Computed properties of La3Zn3Si2Ge (R32)

La3Zn3Si2Ge was modelled from LaZnSi (P-6m2; itself a constructed crystal) by replacing 33.3% of the Si by Ge in an ordered pattern.

The geometry is from r2SCAN (our DFT code, 500 eV cutoff) under symmetry constraints. Values from the hybrid HSE06 (our DFT code) and PBEsol (our DFT code) follow a separate relaxation.

Computing times, on virtual CPUs of a shared AMD EPYC server
Method | k-points | One run
r2SCAN (our DFT code) | 6×6×6 | 62 s on 1 CPU
PBEsol (our DFT code) | 6×6×6 | 35 s on 1 CPU
r2SCAN+SOC (our DFT code) | 6×6×6 | 88 s on 2 CPUs
OFR2 (VASP) | 6×6×6 | not given
HSE06 (our DFT code) | 6×6×6 | 70 s on 6 CPUs
HSEsol (our DFT code) | 6×6×6 | 74 s on 6 CPUs
One run is the wall time to compute the 9-atom cell from scratch, at fixed geometry with those k-points, plus any analysis of its bands, orbitals and charges, which differs between methods.

HSE06 tends to make a metal's bands too wide and its moments too large, so a GGA is often nearer to measurement. The density of states is a broadened average over interpolated bands, and can be 20% or more from the value at the Fermi level itself.

The crystal is trigonal (R32). Its primitive cell in extended XYZ format, in Å:
9
Lattice="4.2289 0 4.4199 -2.1144 3.6623 4.4199 -2.1144 -3.6623 4.4199" pbc="T T T"
Ge 2.114 1.221 6.63
Si -2.114 1.221 6.627
Si 0 -2.442 6.633
Zn 2.114 -1.259 6.63
Zn -2.082 -1.202 6.63
Zn -0.033 2.46 6.63
La 4.225 -0.002 4.42
La 0 0.005 4.42
La 0.004 -0.002 8.84

Property | Method and value
Formation energy (eV/atom) | r2SCAN gives −0.743, HSE06 gives −0.735, PBEsol gives −0.673
Volume per atom (Å³) | r2SCAN gives 22.82, HSE06 gives 22.89, PBEsol gives 21.99
Bulk modulus (GPa) | HSE06 gives 78, PBEsol gives 80
Density of states within 0.4 eV of E_F (states/eV per atom) | r2SCAN gives 0.60, HSE06 gives 0.50, PBEsol gives 0.66
Shear modulus (GPa) | HSE06 gives 62, PBEsol gives 61

It has no band gap in r2SCAN. It has none in HSE06 or HSEsol either.

At 0 K, r2SCAN finds no imaginary vibration at the zone centre, though local-orbital optB88-vdW in the program CP2K finds it unstable, with imaginary vibration at the zone centre (down to 88i cm⁻¹).